Relaxed crystal structures

Rh13Al2 (P-1), relaxed in r2SCAN:
{"group": "P-1", "cell": {"a": 4.646, "b": 5.983, "c": 8.081, "alpha": 72.78, "beta": 73.52, "gamma": 82.9}, "sites": [["Rh", "1a", 0, 0, 0], ["Rh", "2i", 0.0687, 0.4049, 0.7332], ["Rh", "2i", 0.1393, 0.8022, 0.4684], ["Rh", "2i", 0.2018, 0.1987, 0.2008], ["Rh", "2i", 0.2647, 0.5972, 0.9333], ["Rh", "2i", 0.4007, 0.396, 0.4016], ["Rh", "2i", 0.4639, 0.8038, 0.132], ["Al", "2i", 0.3233, 0.0014, 0.6747]]}

K6AlO3 (C2/m), relaxed in r2SCAN:
{"group": "C2/m", "cell": {"a": 18.875, "b": 9.776, "c": 9.099, "beta": 99.88}, "sites": [["K", "4i", 0.1471, 0, 0.9294], ["K", "8j", 0.0379, 0.2828, 0.7882], ["K", "8j", 0.1942, 0.2185, 0.2596], ["K", "4i", 0.0893, 0, 0.4929], ["Al", "4i", 0.029, 0, 0.1392], ["O", "4i", 0.0262, 0, 0.7247], ["O", "4i", 0.1207, 0, 0.2094], ["O", "4g", 0, 0.1319, 0]]}

K6AlO3 (P-1), relaxed in r2SCAN:
{"group": "P-1", "cell": {"a": 10.789, "b": 9.809, "c": 9.093, "alpha": 79.14, "beta": 108.31, "gamma": 120.13}, "sites": [["K", "2i", 0.2667, 0.2554, 0.9209], ["K", "2i", -0.056, 0.2672, 0.6946], ["K", "2i", 0.1897, 0.8554, 0.8862], ["K", "2i", 0.2912, 0.4817, 0.2199], ["K", "2i", 0.4862, 0.2032, 0.3195], ["K", "2i", 0.1768, 0.1388, 0.4994], ["Al", "2i", 0.0579, 0.0493, 0.1402], ["O", "2i", 0.0488, 0.0378, 0.725], ["O", "2i", 0.2371, 0.1982, 0.2122], ["O", "2i", -0.0426, 0.1059, -0.0407]]}

K2Na4AlO3 (P-1), relaxed in r2SCAN:
{"group": "P-1", "cell": {"a": 10.477, "b": 8.283, "c": 8.229, "alpha": 81.39, "beta": 100.92, "gamma": 118.73}, "sites": [["Na", "2i", 0.2585, 0.2409, 0.909], ["Na", "2i", 1.0138, 0.3183, 0.7083], ["Na", "2i", 0.146, 0.8282, 0.831], ["K", "2i", 0.3109, 0.5395, 0.2194], ["K", "2i", 0.4742, 0.1738, 0.2795], ["Na", "2i", 0.1621, 0.1207, 0.4799], ["Al", "2i", 0.0589, 0.047, 0.145], ["O", "2i", 0.0584, 0.054, 0.7046], ["O", "2i", 0.2389, 0.2002, 0.21], ["O", "2i", 0.9718, 0.1395, 0.9723]]}

K12Al2O5 (F-43m), relaxed in r2SCAN:
{"group": "F-43m", "cell": {"a": 19.805}, "sites": [["Al", "16e", 0.0543, 0.0543, 0.0543], ["O", "24f", 0.103, 0, 0], ["O", "16e", 0.1045, 0.1045, 0.1045], ["K", "16e", 0.9036, 0.9036, 0.9036], ["K", "48h", 0.076, 0.076, 0.2237], ["K", "24g", 0.9121, 0.25, 0.25], ["K", "4b", 0.5, 0.5, 0.5], ["K", "4c", 0.25, 0.25, 0.25]]}

K6AlO3 (P-1), relaxed in PBEsol:
{"group": "P-1", "cell": {"a": 10.651, "b": 9.566, "c": 9.069, "alpha": 79.21, "beta": 108.33, "gamma": 120.24}, "sites": [["K", "2i", 0.2693, 0.2597, 0.9218], ["K", "2i", 0.9446, 0.2731, 0.6948], ["K", "2i", 0.1866, 0.8486, 0.8836], ["K", "2i", 0.3006, 0.4925, 0.2235], ["K", "2i", 0.4887, 0.1993, 0.3184], ["K", "2i", 0.1787, 0.1409, 0.4998], ["Al", "2i", 0.0595, 0.0508, 0.141], ["O", "2i", 0.0498, 0.0386, 0.7238], ["O", "2i", 0.2427, 0.2036, 0.2139], ["O", "2i", 0.9577, 0.1101, 0.9592]]}

K6AlO3 (P-1), relaxed in r2SCAN:
{"group": "P-1", "cell": {"a": 6.431, "b": 7.855, "c": 16.851, "alpha": 83.81, "beta": 98, "gamma": 120.8}, "sites": [["Al", "2i", 0.1799, 0.1463, 0.036], ["O", "2i", 0.8997, 0.931, 0.0677], ["O", "2i", 0.1807, 0.3665, 0.0439], ["O", "2i", 0.4348, 0.1411, 0.0856], ["K", "2i", 0.7258, 0.2533, -0.0367], ["K", "2i", 0.6342, 0.5315, 0.1063], ["K", "2i", 0.843, 0.1784, 0.1501], ["K", "2i", 0.2112, 0.9625, 0.2139], ["K", "2i", 0.5159, 0.5765, 0.362], ["K", "2i", 0.826, 0.1859, 0.4476]]}

K6AlO3 (P-1), relaxed in r2SCAN:
{"group": "P-1", "cell": {"a": 6.536, "b": 7.637, "c": 32.79, "alpha": 93.66, "beta": 84.65, "gamma": 120}, "sites": [["Al", "2i", 0.0307, 0.1513, 0.1111], ["Al", "2i", 0.7231, 0.8494, 0.0697], ["O", "2i", 0.7551, 0.9187, 0.1249], ["O", "2i", 0.0079, 0.0771, 0.0576], ["O", "2i", 0.0083, 0.3698, 0.119], ["O", "2i", 0.7359, 0.6299, 0.0551], ["O", "2i", 0.2648, 0.1588, 0.1349], ["O", "2i", 0.4891, 0.858, 0.0501], ["K", "2i", 0.6186, 0.2562, 0.0754], ["K", "2i", 0.1071, 0.747, 0.1048], ["K", "2i", 0.4222, 0.552, 0.1491], ["K", "2i", 0.2837, 0.4615, 0.0336], ["K", "2i", 0.6222, 0.1804, 0.169], ["K", "2i", 0.1878, 0.8994, 0.0109], ["K", "2i", 0.9791, -0.0206, 0.1999], ["K", "2i", 0.2082, 0.6208, 0.2803], ["K", "2i", 0.493, 0.2558, 0.3203], ["K", "2i", 0.7865, 0.9034, 0.3726], ["K", "2i", 0.069, 0.5404, 0.4256], ["K", "2i", 0.356, 0.1787, 0.4734]]}
